Relaxed crystal structures

HgCd(CO3)2 (P2), relaxed in r2SCAN:
{"group": "P2", "cell": {"a": 6.368, "b": 4.9, "c": 4.051, "beta": 107.49}, "sites": [["Hg", "1a", 0, 0, 0], ["Cd", "1d", 0.5, 0.4878, 0.5], ["C", "1c", 0.5, -0.0117, 0], ["C", "1b", 0, 0.4999, 0.5], ["O", "1c", 0.5, 0.2508, 0], ["O", "2e", 0.6264, 0.8557, 0.8615], ["O", "1b", 0, 0.7627, 0.5], ["O", "2e", 0.135, 0.3705, 0.3765]]}

In2O2(CN2) (P-3m1), relaxed in r2SCAN:
{"group": "P-3m1", "cell": {"a": 3.495, "c": 8.258}, "sites": [["In", "2d", "1/3", "2/3", 0.3164], ["C", "1a", 0, 0, 0], ["O", "2d", "1/3", "2/3", 0.6082], ["N", "2c", 0, 0, 0.1485]]}
